Relaxed surfaces of Mg3Mo3W2N10 (Cmcm)

Miller indices refer to the conventional cell with roughly a = 14.3 Å, b = 5.0 Å, c = 10.5 Å. A slab's termination, or an adsorbate's site, needn't be the most stable one. Unless it was free, the lattice is the bulk crystal's, which may come from another functional.

A (112) slab (18 Mg, 18 Mo, 60 N and 12 W atoms), relaxed in r2SCAN:
108
Lattice="7.6984 0 0 3.2717 14.2486 0 0 0 25.5109" pbc="T T F"
N 1.767 0.405 6.661
W 7.953 1.159 7.493
N 7.964 2.937 7.489
N 6.205 0.468 7.604
N 6.647 9.605 7.847
W 2.866 0.436 8.202
N 3.421 2.135 8.235
N 7.046 6.237 8.206
Mo 7.601 8.208 8.224
Mg 6.66 4.2 8.341
N 9.38 8.912 8.311
Mg 8.087 11.035 8.506
N 7.171 12.876 8.482
Mg 1.81 3.407 8.927
N 2.24 5.503 8.917
Mo 2.776 7.449 8.984
N 4.413 8.308 9.138
Mo 8.826 13.858 9.107
N 1.12 0.71 9.161
N 9.843 12.06 9.236
Mg 3.17 10.214 9.4
Mo 5.472 6.636 9.477
N 5.002 4.647 9.597
N 4.822 11.482 9.947
Mo 3.796 13.197 9.903
Mg 4.354 2.522 10.017
Mg 5.953 9.694 10.016
W 8.238 6.037 10.053
N 7.138 7.894 10.058
N 4.043 0.378 10.175
N 7.779 4.108 10.232
Mo 6.504 12.735 10.503
N 7.576 10.942 10.616
W 3.361 5.37 10.703
N 2.174 7.204 10.714
N 9.861 13.961 10.878
N 2.778 3.422 10.978
W 9.254 11.981 11.311
Mo 6.13 4.694 11.414
N 5.025 6.463 11.375
N 2.667 10.289 11.406
N 4.832 13.344 11.614
N 5.504 2.716 11.769
N 7.752 5.899 11.978
W 4.322 11.359 12.023
Mg 4.966 0.616 12.074
Mo 1.149 4.089 12.093
Mg 6.593 7.789 12.117
N 5.464 9.65 12.09
N 7.59 12.794 12.284
N 0.596 2.109 12.528
N 2.801 5.253 12.655
Mo 7.109 10.794 12.676
Mg 0 0 12.755
Mo 3.861 3.455 12.835
Mg 1.636 7.124 12.755
N 8.169 8.995 12.856
N 10.374 12.139 12.983
N 3.38 1.455 13.227
N 5.506 4.599 13.42
Mg 4.377 6.459 13.394
Mo 9.821 10.16 13.418
Mg 6.004 13.633 13.437
W 6.648 2.89 13.488
N 3.218 8.349 13.533
N 5.466 11.532 13.742
N 6.138 0.904 13.897
N 8.303 3.96 14.105
N 5.945 7.785 14.136
Mo 4.84 9.554 14.097
W 1.716 2.267 14.2
N 8.192 10.826 14.533
N 1.109 0.287 14.632
N 8.796 7.045 14.797
W 7.609 8.879 14.808
N 3.394 3.307 14.895
Mo 4.466 1.514 15.008
N 3.191 10.14 15.279
N 6.927 13.871 15.336
Mg 5.017 4.555 15.495
N 3.832 6.355 15.453
W 2.732 8.211 15.458
Mg 6.616 11.726 15.494
Mo 7.174 1.052 15.608
N 6.148 2.766 15.564
N 5.968 9.601 15.914
Mo 5.498 7.613 16.034
Mg 7.8 4.034 16.111
N 1.127 2.189 16.275
N 9.85 13.538 16.35
Mo 2.144 0.391 16.404
N 6.557 5.941 16.373
Mo 8.194 6.8 16.527
N 8.73 8.746 16.594
Mg 9.16 10.842 16.584
N 3.799 1.373 17.029
Mg 2.884 3.213 17.005
N 1.59 5.336 17.2
Mg 4.31 10.049 17.17
Mo 3.369 6.04 17.287
N 3.924 8.011 17.305
N 7.549 12.114 17.276
W 8.104 13.813 17.309
N 4.324 4.644 17.664
N 4.765 13.78 17.907
N 3.006 11.311 18.022
W 3.017 13.09 18.018
N 9.203 13.843 18.85

A (101) slab (18 Mg, 18 Mo, 60 N and 12 W atoms), relaxed in r2SCAN with the first 36 atoms held:
108
Lattice="5.0186 0 0 0 18.0236 0 0 0 27.0476" pbc="T T F"
N 4.158 5.775 11.662
N 3.37 14.787 11.662
Mo 3.323 3.874 11.808
Mo 4.205 12.886 11.808
N 4.252 2.01 11.961
N 3.276 11.022 11.961
Mg 0 0 12.269
Mg 2.509 9.012 12.269
N 1.743 7.002 12.577
N 0.766 16.014 12.577
Mo 0.814 5.138 12.731
Mo 1.695 14.15 12.731
N 1.649 3.236 12.877
N 0.861 12.248 12.877
N 4.133 8.153 13.445
N 3.395 17.165 13.445
W 3.402 6.247 13.541
W 4.126 15.259 13.541
N 4.158 4.314 13.664
N 3.37 13.326 13.664
Mg 0 2.348 13.984
Mg 2.509 11.36 13.984
N 0.766 0.319 14.278
N 1.743 9.33 14.278
Mo 0.801 7.445 14.415
Mo 1.708 16.457 14.415
N 1.743 5.559 14.553
N 0.766 14.571 14.553
Mg 2.509 3.53 14.847
Mg 0 12.542 14.847
N 3.37 1.564 15.167
N 4.158 10.576 15.167
W 3.402 8.643 15.29
W 4.126 17.654 15.29
N 4.133 6.736 15.386
N 3.395 15.748 15.386
N 0.361 8.139 6.888
N 2.149 17.15 6.888
N 0.681 5.074 7.669
Mo 1.375 6.687 7.7
N 1.828 14.086 7.669
Mo 1.135 15.699 7.7
Mg 0.183 3.079 8.088
Mg 2.326 12.091 8.088
N 4.382 1.075 8.208
N 3.163 6.75 8.226
N 3.146 10.087 8.208
N 4.365 15.762 8.226
Mo 4.151 8.427 8.254
Mo 3.377 17.439 8.254
N 1.721 2.226 9.12
N 0.789 11.238 9.12
W 0.955 0.386 9.42
N 0.722 7.445 9.364
W 1.554 9.398 9.42
N 1.787 16.457 9.364
Mg 4.951 5.437 9.767
Mg 2.577 14.449 9.767
N 4.247 3.471 9.935
N 3.281 12.482 9.935
Mo 3.417 1.571 10.116
Mo 4.111 10.583 10.116
N 3.19 8.645 10.274
N 4.338 17.657 10.274
Mg 2.469 6.688 10.646
Mg 0.041 15.7 10.646
N 1.643 4.701 10.847
N 0.866 13.713 10.847
W 0.898 2.774 11
W 1.611 11.786 11
N 1.668 0.842 11.125
N 0.842 9.853 11.125
N 0.824 2.663 15.945
N 1.686 11.675 15.945
Mo 1.656 0.726 16.114
Mo 0.853 9.738 16.114
N 1.743 7.847 16.274
N 0.767 16.859 16.274
Mg 2.55 5.864 16.462
Mg 4.978 14.876 16.462
N 3.153 3.906 16.867
N 4.375 12.918 16.867
Mo 4.092 2.002 17.038
Mo 3.436 11.013 17.038
N 3.345 0.068 17.233
N 4.183 9.08 17.233
W 1.527 3.108 17.672
W 0.983 12.119 17.672
N 0.666 4.968 17.844
N 1.843 13.98 17.844
N 0.758 1.247 18.023
N 1.752 10.259 18.023
Mg 2.49 8.248 18.153
Mg 0.019 17.26 18.153
N 3.118 2.477 18.94
Mo 4.074 4.183 18.905
N 3.044 5.852 18.93
N 4.41 11.489 18.94
Mo 3.454 13.195 18.905
N 4.484 14.864 18.93
Mg 2.372 0.503 19.031
Mg 0.137 9.515 19.031
W 1.249 5.903 19.415
W 1.261 14.915 19.415
N 0.88 7.657 19.472
N 1.629 16.669 19.472
N 0.14 4.614 20.356
N 2.369 13.625 20.356

A (111) slab (18 Mg, 18 Mo, 60 N and 12 W atoms, net moment 1 μB), relaxed in r2SCAN with the first 36 atoms held:
108
Lattice="7.6984 0 0 1.6359 11.64 0 0 0 27.3854" pbc="T T F"
Mg 7.698 4.853 11.703
N 3.79 0.391 12.139
Mo 7.142 1.768 12.094
N 1.613 6.266 12.055
N 1.113 3.057 12.209
Mo 3.253 7.553 12.172
N 6.585 8.883 12.194
Mg 2.748 4.467 12.568
N 4.351 5.908 12.819
Mo 2.148 1.394 12.933
Mg 4.95 10.092 13.003
N 6.592 0.021 13.061
N 3.79 2.654 13.149
W 6.005 7.133 13.114
N 1.613 8.5 13.052
W 4.951 1.034 13.74
N 7.169 5.557 13.698
N 4.351 8.171 13.829
Mg 7.698 9.706 13.869
N 3.347 11.242 13.908
N 6.592 2.215 14.04
W 1.111 6.739 13.997
W 7.756 0.639 14.623
N 2.272 5.118 14.588
N 7.169 7.751 14.677
Mg 2.748 9.32 14.734
N 6.086 10.912 14.686
Mo 3.915 6.378 14.804
N 1.711 1.865 14.918
Mg 3.314 3.305 15.17
N 4.949 4.716 15.529
N 8.812 10.529 15.544
Mo 2.81 0.219 15.565
Mo 6.619 6.004 15.644
N 2.272 7.381 15.599
N 4.45 1.506 15.683
N 6.696 10.171 7.362
N 2.785 4.736 7.786
N 3.53 8.13 7.789
N 5.282 2.209 7.909
Mo 1.227 3.78 7.93
Mo 4.885 9.517 7.984
Mg 4.541 6.343 8.23
N 6.038 7.805 8.545
N 0.535 2.053 8.591
Mo 3.919 3.208 8.617
Mg 4.902 0.336 8.742
W 7.498 9.071 8.743
N 3.482 10.519 8.748
N 5.435 4.568 8.928
W 6.508 3.018 9.404
N 1.102 7.514 9.351
W 2.767 8.688 9.538
Mg 0.156 0.09 9.555
N 3.293 1.538 9.61
N 8.239 4.313 9.641
N 6.003 10.061 9.679
Mg 2.085 5.759 9.856
N 8.807 9.836 9.969
N 3.815 6.96 10.226
N 6.102 1.204 10.318
W 1.688 2.563 10.327
Mo 5.52 8.248 10.52
Mg 4.396 11.229 10.511
N 3.26 3.877 10.566
Mg 4.989 5.217 10.911
N 1.132 0.818 11.207
Mo 4.436 2.163 11.235
N 6.614 6.635 11.188
N 3.847 9.269 11.228
Mo 8.223 7.952 11.342
N 6.108 3.438 11.353
Mg 6.123 2.983 15.92
Mg 5.747 8.858 15.872
Mo 7.211 11.571 16.335
N 7.706 4.351 16.415
N 7.187 1.137 16.54
Mo 1.658 5.65 16.46
N 4.948 7.021 16.52
N 3.909 10.021 16.482
Mg 1.113 2.525 16.863
N 2.752 4.022 17.155
Mo 2.138 11.028 17.215
N 7.674 6.581 17.321
W 4.39 5.268 17.418
Mg 3.321 8.183 17.423
N 6.563 9.913 17.483
N 2.177 0.666 17.62
N 5.497 3.371 18.009
N 1.608 9.354 18.093
N 2.774 6.266 18.211
W 4.96 10.827 18.262
W 7.194 4.964 18.385
N 0.683 3.292 18.767
Mg 8.677 7.518 18.889
N 7.631 0.093 19.073
Mo 2.175 4.433 19.072
W 7.75 10.506 19.052
N 4.651 0.089 19.256
N 5.459 5.521 19.351
N 4.115 9.63 19.381
Mo 4.874 3.776 19.642
Mg 1.439 1.577 19.712
N 8.384 5.632 19.699
Mo 2.521 10.357 20.223
N 3.143 3.303 20.253
N 8.388 9.615 20.55
N 1.413 0.035 21.18

A (312) slab (24 Mg, 24 Mo, 80 N and 16 W atoms), relaxed in r2SCAN:
144
Lattice="10.4708 0 0 -3.2546 12.7143 0 0 0 26.1085" pbc="T T F"
N -2.762 12.621 7.07
N 5.722 4.835 7.271
N 8.658 6.305 7.301
N 0.022 10.061 7.404
Mg -1.286 8.453 7.549
N 2.921 3.179 7.582
Mo -0.281 5.305 7.702
N 4.559 12.099 7.694
W -1.365 11.609 7.751
N 7.902 9.984 7.923
Mo 7.389 4.88 7.961
N 0.03 3.458 8.059
W 4.249 4.08 8.306
Mo 6.381 11.285 8.289
Mg 0.539 1.465 8.505
N 5.24 9.591 8.538
N 7.733 3.063 8.598
N 2.873 5.469 8.71
N 0.138 12.241 8.736
W 3.752 10.764 8.753
N 2.385 9.146 9.013
Mo 0.73 10.192 9.132
Mo 1.699 4.08 9.225
Mg 8.046 0.951 9.27
N 4.916 2.521 9.324
N -2.509 11.906 9.422
N 0.044 5.579 9.503
N -0.569 8.638 9.622
Mg 2.718 7.153 9.685
Mg 4.949 0.5 9.81
W 9.266 3.788 9.759
N 7.531 5.207 9.849
N 1.944 2.141 9.907
Mg -1.684 6.897 10.05
Mo -2.148 9.958 10.009
N 5.219 11.559 9.99
N 2.46 11.299 10.178
N 9.636 1.848 10.281
N 7.166 8.252 10.269
Mo 6.412 3.409 10.363
Mg 2.319 0.092 10.52
N 4.897 4.67 10.534
Mg 5.898 6.542 10.523
W 5.628 9.608 10.553
N 4.351 7.986 10.798
Mo 3.583 2.997 10.898
N 6.796 1.406 10.95
N -0.514 10.707 10.958
N 1.936 4.254 11.235
Mo 2.754 9.331 11.167
N 1.59 7.573 11.399
W 0.749 2.56 11.509
N 3.968 1.081 11.562
N -0.83 3.871 11.686
Mg 0.34 5.702 11.722
W -0.022 8.871 11.664
N 7.202 10.346 11.672
Mg 3.876 12.076 11.672
Mo 8.421 2.235 12.048
N -1.18 7.173 12.012
N 1.207 0.666 12.195
N 4.404 10.065 12.167
Mo 7.62 8.429 12.342
N 6.764 3.491 12.364
W 5.554 1.831 12.644
N 6.344 6.795 12.592
N 8.759 0.316 12.782
Mg 5.171 4.985 12.763
N 1.544 9.606 12.752
Mg -1.675 11.299 12.795
N 3.996 3.178 12.917
Mo 4.738 8.119 12.856
N 3.574 6.393 13.192
Mo 2.832 1.452 13.253
Mg 2.399 4.586 13.345
N -1.189 9.255 13.327
Mg 5.99 10.986 13.313
N 2.772 12.678 13.357
N 1.226 2.776 13.517
W 2.016 7.739 13.464
N 0.806 6.08 13.745
Mo -0.05 1.142 13.767
N 6.363 8.904 13.913
N -0.088 12.22 13.941
N 8.75 2.397 14.096
Mo -0.851 7.335 14.061
W 7.592 0.7 14.445
Mg 7.23 3.869 14.386
N 8.4 5.7 14.422
Mg 0.439 10.209 14.436
N -2.887 11.939 14.437
N 3.602 8.489 14.546
W 6.821 7.011 14.599
N 5.98 1.998 14.71
Mo 4.816 0.239 14.941
N 5.634 5.317 14.873
Mo 3.987 6.574 15.211
N 0.774 8.165 15.158
N 4.83 11.578 15.151
N 3.219 1.584 15.31
Mg 1.672 3.028 15.586
N 2.673 4.901 15.574
Mg 5.251 9.479 15.589
W -1.313 12.676 15.555
Mo 1.158 6.161 15.745
N 0.404 1.319 15.84
N 8.405 7.723 15.828
N 1.855 10.986 15.93
Mg 9.254 2.674 16.059
N -0.904 10.726 16.118
Mo 6.464 12.327 16.1
N 5.626 7.43 16.202
N 0.038 4.363 16.26
W 8.774 5.783 16.349
Mg 2.62 9.07 16.298
Mg 4.852 2.418 16.424
N 8.139 0.933 16.487
N 7.526 3.991 16.605
N 6.825 10.379 16.686
N 2.654 7.049 16.784
Mg -0.476 8.62 16.838
Mo 5.871 5.491 16.883
Mo 3.586 12.093 16.976
N 5.185 0.424 17.095
N 4.697 4.101 17.398
N 4.177 10.044 17.373
W 0.564 11.521 17.356
N -0.163 6.507 17.51
Mg 7.031 8.106 17.604
N -0.924 12.694 17.571
W 3.32 5.49 17.803
Mo -2.066 11 17.819
N 7.54 6.112 18.05
Mo 0.181 4.69 18.148
N 6.884 12.301 18.185
Mo 7.851 4.266 18.407
N -0.243 10.186 18.415
W 5.681 10.675 18.357
N 4.649 6.392 18.526
Mg 8.856 1.117 18.559
N 4.294 12.223 18.705
N 9.383 3.265 18.808
N 1.847 4.735 18.838
N 7.077 9.663 19.038
